Relaxed point defects in ScCuTe2 (P3m1)

Each is one defect in a periodic cell, named by the atoms that it adds and removes. Nearby atoms may have rearranged, and its site needn't be the most stable one. Unless it was free, the lattice is the bulk crystal's, which may come from another functional.

One Cu vacancy (Cu17Sc18Te36), relaxed in r2SCAN+rVV10:
71
Lattice="-12.5695 0 0 6.2848 -10.8855 0 -18.8543 10.8855 13.4508" pbc="T T T"
Sc -4.212 -7.261 0.04
Sc 0.035 -7.261 0.04
Sc -6.283 -10.81 0.087
Sc 2.106 -10.81 0.087
Sc -8.373 -7.297 0.122
Sc -10.469 -3.62 0.069
Sc -6.278 -3.62 0.069
Sc -8.373 0.03 0.082
Te -2.089 -8.431 1.641
Te -4.173 -4.835 1.632
Te -0.004 -4.835 1.632
Te -2.089 -1.256 1.625
Te -10.478 -1.187 1.648
Te -6.269 -1.187 1.648
Te -6.247 -8.437 1.736
Te 2.07 -8.437 1.736
Te -8.373 -4.832 1.657
Cu -14.658 1.19 2.521
Cu -8.373 -4.856 4.239
Cu -12.527 -4.825 4.212
Cu -4.22 -4.825 4.212
Cu -10.472 -1.129 4.221
Cu -6.274 -1.129 4.221
Cu -14.658 -1.044 4.188
Cu -8.373 2.399 4.228
Te -10.469 -6.095 5.016
Te -6.277 -6.095 5.016
Te -2.089 -6.021 4.998
Te -12.586 -2.383 4.971
Te -8.373 -2.396 4.953
Te -4.161 -2.383 4.971
Te -10.545 1.299 4.989
Te -6.201 1.299 4.989
Te -14.658 1.328 5.115
Sc -8.373 0.073 6.649
Sc -10.475 -3.631 6.704
Sc -6.271 -3.631 6.704
Sc -14.658 -3.608 6.78
Sc -16.771 0.028 6.756
Sc -12.545 0.028 6.756
Sc -18.846 3.663 6.784
Sc -14.658 3.73 6.824
Sc -10.47 3.663 6.784
Te -18.88 -1.192 8.303
Te -14.658 -1.181 8.345
Te -10.436 -1.192 8.303
Te -20.943 2.434 8.345
Te -16.753 2.446 8.373
Te -12.564 2.446 8.373
Te -23.044 6.088 8.362
Te -18.842 6.088 8.362
Te -14.658 6.138 8.362
Cu -18.859 -1.207 10.843
Cu -10.458 -1.207 10.843
Cu -14.658 -1.205 10.896
Cu -20.943 2.402 10.891
Cu -16.761 2.435 10.921
Cu -12.555 2.435 10.921
Cu -23.045 6.075 10.921
Cu -18.841 6.075 10.921
Cu -14.658 6.095 10.912
Te -23.038 1.206 11.73
Te -18.847 1.206 11.73
Te -14.658 1.221 11.739
Te -20.943 4.828 11.714
Te -25.149 4.854 11.746
Te -16.737 4.854 11.746
Te -23.049 8.5 11.743
Te -18.837 8.5 11.743
Te -27.228 8.502 11.755
Sc -20.943 7.214 13.436
